Relaxed structures: Fddd BaAu2P4(001) on I222 Ag2BaSnSe4(010)

4 cells of BaAu2P4(001) on 2 of Ag2BaSnSe4(010), with [1-10] along [10-1]; the film is strained by +4.3% and −1.5% in the plane and −0.9% along its normal. The learned potential PET-MAD placed the film on the substrate, for up to three pairs of terminations. DFT then relaxed up to 6 Å on each side of the interface, with the rest of the substrate held and the rest of the film rigid, and the same atoms of each slab alone.

The interface (24 Ag, 40 Au, 32 Ba, 80 P, 48 Se and 12 Sn atoms), relaxed in r2SCAN+rVV10:
236
Lattice="7.139 8.3494 0 -7.139 8.3494 0 0 0 61.44" pbc="T T F"
Se -5.744 6.733 6.512
Se 1.395 6.733 6.512
Se -1.389 9.959 6.506
Se 5.75 9.959 6.506
Sn -7.134 8.351 7.871
Sn 0.005 8.351 7.871
Ag -3.726 6.893 8.044
Ag 3.413 6.893 8.044
Ag -3.401 9.802 8.046
Ag 3.738 9.802 8.046
Ba 0.001 4.172 8.157
Ba 0.001 12.521 8.157
Se -1.539 6.924 9.373
Se 5.599 6.924 9.373
Se -5.592 9.782 9.368
Se 1.546 9.782 9.368
Se -2.095 2.707 10.328
Se 2.097 5.639 10.328
Se -2.095 11.056 10.328
Se 2.097 13.989 10.328
Ag 0 2.683 11.783
Sn -3.57 4.175 11.783
Sn 3.57 4.175 11.783
Ag 0 5.667 11.783
Ba -3.57 8.349 11.783
Ba 3.569 8.349 11.783
Ag 0 11.032 11.783
Ag 0 14.016 11.783
Se 2.105 2.722 13.262
Se -2.105 5.627 13.262
Se 2.105 11.071 13.262
Se -2.105 13.977 13.262
Se -5.674 6.897 14.044
Se 1.465 6.897 14.044
Se -1.465 9.802 14.044
Se 5.674 9.802 14.044
Sn 0 0 15.523
Ba 0 4.175 15.523
Ag -3.569 6.858 15.523
Ag 3.569 6.858 15.523
Sn 0 8.349 15.523
Ag -3.57 9.841 15.523
Ag 3.57 9.841 15.523
Ba 0 12.524 15.523
Se -1.465 6.897 17.001
Se 5.674 6.897 17.001
Se -5.674 9.802 17.001
Se 1.465 9.802 17.001
Se -2.105 2.722 17.783
Se 2.105 5.627 17.783
Se -2.105 11.071 17.783
Se 2.105 13.977 17.783
Ag 0 2.683 19.262
Sn -3.57 4.175 19.262
Sn 3.57 4.175 19.262
Ag 0 5.667 19.262
Ba -3.57 8.349 19.262
Ba 3.569 8.349 19.262
Ag 0 11.032 19.262
Ag 0 14.016 19.262
Se 2.105 2.722 20.741
Se -2.105 5.627 20.741
Se 2.105 11.071 20.741
Se -2.105 13.977 20.741
Se -5.674 6.897 21.523
Se 1.465 6.897 21.523
Se -1.465 9.802 21.523
Se 5.674 9.802 21.523
Ag -3.554 6.872 22.989
Ag 3.579 6.963 22.953
Sn -0.015 8.341 22.997
Sn -7.104 8.386 22.995
Ag -3.578 9.84 22.991
Ag 3.544 9.945 22.999
Ba 0.003 12.541 23.035
Ba 0.068 4.199 23.052
Se 5.671 6.893 24.41
Se 1.398 9.841 24.431
Se -1.45 6.846 24.457
Se -5.642 9.809 24.5
Se -2.094 2.828 25.125
Se 1.957 14.193 25.413
Se 1.888 5.825 25.594
Se -1.903 11.255 25.558
Ba 3.665 8.491 26.468
Ba -3.383 8.379 26.631
Sn 3.418 12.475 26.59
Sn 3.573 4.361 26.829
Ag -0.004 14.342 27.02
Ag -0.551 3.068 27.439
Se 1.802 10.845 27.682
Se 2.062 2.607 27.912
Ag 0.743 5.634 27.944
Ag -0.767 11.514 27.922
Se -2.096 5.265 28.171
Se 4.944 6.076 28.264
P 5.764 9.666 28.979
Au -6.666 8.227 29.293
P -4.652 7.08 29.596
Au -1.153 7.245 30.069
P -3.195 8.47 30.175
Au 2.518 11.249 30.208
P 0.541 5.559 30.397
P -1.104 11.285 30.355
P 4.366 9.812 30.493
Au -2.972 12.666 30.803
P 0.614 12.444 31.022
Ba 1.545 2.477 31.059
P 2.521 5.991 31.205
Ba 5.723 7.149 31.615
Ba -2.963 5.2 31.732
Ba 0.584 9.137 31.869
P 0.624 12.575 33.42
P -1.029 1.956 33.451
P 2.386 6.317 33.511
P 0.203 6.441 33.519
P -2.833 8.301 33.455
P -5.015 8.611 33.464
Au -2.184 10.532 33.522
P 3.932 10.67 33.488
P -1.568 12.777 33.477
Au -0.306 4.172 33.582
Au 1.411 14.757 33.556
Au 3.222 8.469 33.667
Au 2.315 3.216 35.382
Au -3.039 5.303 35.382
Au 5.885 7.39 35.382
Au 0.53 9.478 35.382
P -0.57 1.276 35.505
P 2.999 5.45 35.505
P -0.157 7.245 35.505
P -2.355 7.538 35.505
P -5.511 9.332 35.505
P 3.412 11.419 35.505
P 1.215 11.712 35.505
P -1.942 13.507 35.505
Ba -0.36 4.26 37.187
Ba 3.21 8.435 37.187
Ba -2.144 10.522 37.187
Ba 1.425 14.697 37.187
P -0.392 0.547 38.897
P 1.456 1.715 38.896
P 3.177 4.721 38.897
P 5.026 5.89 38.896
P -2.177 6.809 38.897
P -0.328 7.977 38.896
P 1.393 10.984 38.897
P 3.241 12.152 38.896
Au 1.422 6.346 39.09
Au -3.932 8.433 39.09
Au 4.991 10.521 39.09
Au -0.363 12.608 39.09
Au -0.363 4.257 40.712
Au 3.206 8.432 40.712
Au -2.148 10.519 40.712
Au 1.421 14.694 40.712
P 1.392 2.634 40.907
P 3.242 3.802 40.907
P -3.962 4.722 40.907
P -2.112 5.889 40.907
P 4.962 6.809 40.907
P 6.812 7.977 40.907
P -0.393 8.896 40.907
P 1.457 10.064 40.907
Ba 1.422 6.344 42.617
Ba -3.933 8.431 42.617
Ba 4.991 10.519 42.617
Ba -0.363 12.606 42.617
P 1.217 3.364 44.296
P -1.941 5.157 44.295
P -4.138 5.451 44.296
P 4.786 7.538 44.296
P 1.628 9.332 44.295
P -0.568 9.626 44.296
P -3.726 11.419 44.295
P -0.157 15.594 44.295
Au 0.527 1.13 44.419
Au 4.097 5.305 44.419
Au -1.257 7.392 44.419
Au 2.312 11.567 44.419
Au 1.423 6.347 46.212
Au -3.931 8.434 46.212
Au 4.992 10.521 46.212
Au -0.362 12.609 46.212
P 0.735 4.114 46.335
P -1.462 4.407 46.335
P -4.619 6.201 46.335
P 4.305 8.289 46.335
P 2.107 8.581 46.335
P -1.05 10.376 46.335
P -3.247 10.669 46.335
P 0.322 14.844 46.335
Ba 0.533 1.129 48.017
Ba 4.102 5.304 48.017
Ba -1.252 7.391 48.017
Ba 2.318 11.566 48.017
P -1.284 3.678 49.727
P 0.564 4.846 49.726
P -4.79 6.934 49.726
P 2.285 7.853 49.727
P 4.133 9.021 49.726
P -3.069 9.94 49.727
P -1.221 11.108 49.726
P 0.5 14.115 49.727
Au 2.314 3.215 49.92
Au -3.04 5.302 49.92
Au 5.884 7.389 49.92
Au 0.53 9.477 49.92
Au 0.553 1.156 51.498
Au 4.123 5.331 51.498
Au -1.232 7.418 51.498
Au 2.338 11.593 51.498
P -1.246 2.653 51.731
P 0.417 5.768 51.688
P 2.324 6.828 51.731
P -4.937 7.856 51.688
P -3.03 8.915 51.731
P 3.987 9.943 51.688
P -1.368 12.03 51.688
P 0.539 13.09 51.731
Ba 2.089 3.578 53.475
Ba -3.265 5.665 53.475
Ba 5.659 7.752 53.475
Ba 0.305 9.84 53.475
P -1.312 2.78 54.211
P 2.258 6.955 54.211
P -3.096 9.042 54.211
P 0.473 13.217 54.211
Au -0.465 4.9 54.825
Au -5.819 6.987 54.825
Au 3.104 9.074 54.825
Au -2.25 11.162 54.825
P 0.309 7.073 55.002
P -5.045 9.161 55.002
P 3.878 11.248 55.002
P -1.476 13.335 55.002

The strained slab of Fddd BaAu2P4(001) alone (40 Au, 20 Ba and 80 P atoms), relaxed in r2SCAN+rVV10:
140
Lattice="7.139 8.3494 0 -7.139 8.3494 0 0 0 38.4" pbc="T T F"
P 0.745 5.674 6.505
P -4.609 7.761 6.505
P 4.315 9.85 6.505
P -1.04 11.937 6.505
Au 0.716 0.909 6.824
Au 4.285 5.085 6.823
Au -1.069 7.171 6.823
Au 2.501 11.347 6.824
P -1.131 2.397 7.278
P 2.438 6.571 7.277
P -2.916 8.659 7.277
P 0.653 12.834 7.277
Ba 2.189 3.235 8.501
Ba -3.165 5.322 8.501
Ba 5.758 7.409 8.5
Ba 0.404 9.496 8.5
P -1.095 2.119 10.228
P 2.474 6.294 10.228
P 0.28 6.579 10.211
P -2.881 8.381 10.229
P -5.075 8.666 10.211
P 3.849 10.754 10.211
P 0.688 12.556 10.229
P -1.506 12.841 10.211
Au -0.407 4.351 10.344
Au 3.162 8.526 10.344
Au -2.192 10.613 10.344
Au 1.377 14.787 10.344
Au 2.281 3.255 12.138
Au -3.073 5.343 12.138
Au 5.851 7.43 12.138
Au 0.497 9.517 12.138
P -0.604 1.315 12.261
P 2.966 5.49 12.261
P -0.191 7.284 12.261
P -2.389 7.577 12.261
P -5.545 9.372 12.261
P 3.379 11.459 12.261
P 1.181 11.752 12.261
P -1.976 13.546 12.261
Ba -0.393 4.3 13.943
Ba 3.176 8.474 13.943
Ba -2.178 10.562 13.943
Ba 1.391 14.736 13.943
P -0.426 0.586 15.653
P 1.423 1.755 15.652
P 3.144 4.761 15.653
P 4.992 5.929 15.652
P -2.211 6.848 15.653
P -0.362 8.017 15.652
P 1.359 11.023 15.653
P 3.207 12.191 15.652
Au 1.388 6.385 15.846
Au -3.966 8.473 15.846
Au 4.958 10.56 15.846
Au -0.396 12.647 15.846
Au -0.397 4.296 17.468
Au 3.172 8.471 17.468
Au -2.182 10.559 17.468
Au 1.388 14.733 17.468
P 1.358 2.674 17.663
P 3.208 3.841 17.663
P -3.996 4.761 17.663
P -2.146 5.929 17.663
P 4.928 6.848 17.663
P 6.778 8.016 17.663
P -0.426 8.936 17.663
P 1.424 10.103 17.663
Ba 1.388 6.384 19.373
Ba -3.966 8.471 19.373
Ba 4.957 10.558 19.373
Ba -0.397 12.646 19.373
P 1.183 3.403 21.052
P -1.975 5.197 21.051
P -4.171 5.49 21.052
P 4.752 7.578 21.052
P 1.595 9.371 21.051
P -0.602 9.665 21.052
P -3.76 11.459 21.051
P -0.19 15.633 21.051
Au 0.494 1.17 21.176
Au 4.063 5.344 21.176
Au -1.291 7.432 21.176
Au 2.279 11.606 21.176
Au 1.389 6.386 22.968
Au -3.965 8.473 22.968
Au 4.959 10.561 22.968
Au -0.396 12.648 22.968
P 0.702 4.153 23.091
P -1.496 4.446 23.091
P -4.653 6.241 23.091
P 4.271 8.328 23.091
P 2.073 8.621 23.091
P -1.083 10.415 23.091
P -3.281 10.708 23.091
P 0.289 14.883 23.091
Ba 0.499 1.169 24.773
Ba 4.069 5.343 24.773
Ba -1.286 7.431 24.773
Ba 2.284 11.605 24.773
P -1.318 3.717 26.483
P 0.53 4.886 26.482
P -4.824 6.973 26.482
P 2.251 7.892 26.483
P 4.1 9.06 26.482
P -3.103 9.979 26.483
P -1.255 11.148 26.482
P 0.466 14.154 26.483
Au 2.281 3.254 26.676
Au -3.073 5.342 26.676
Au 5.85 7.429 26.676
Au 0.496 9.516 26.676
Au 0.52 1.196 28.254
Au 4.089 5.37 28.254
Au -1.265 7.458 28.254
Au 2.304 11.632 28.254
P 0.383 5.808 28.444
P -4.971 7.895 28.444
P 3.953 9.982 28.444
P -1.401 12.07 28.444
P -1.28 2.693 28.487
P 2.29 6.867 28.487
P -3.064 8.955 28.487
P 0.505 13.129 28.487
Ba 2.056 3.617 30.231
Ba -3.299 5.705 30.231
Ba 5.625 7.792 30.231
Ba 0.271 9.879 30.231
P -1.345 2.82 30.967
P 2.224 6.994 30.967
P -3.13 9.082 30.967
P 0.439 13.256 30.967
Au -0.499 4.939 31.581
Au -5.853 7.027 31.581
Au 3.071 9.114 31.581
Au -2.284 11.201 31.581
P 0.275 7.113 31.758
P -5.079 9.2 31.758
P 3.845 11.288 31.758
P -1.509 13.375 31.758
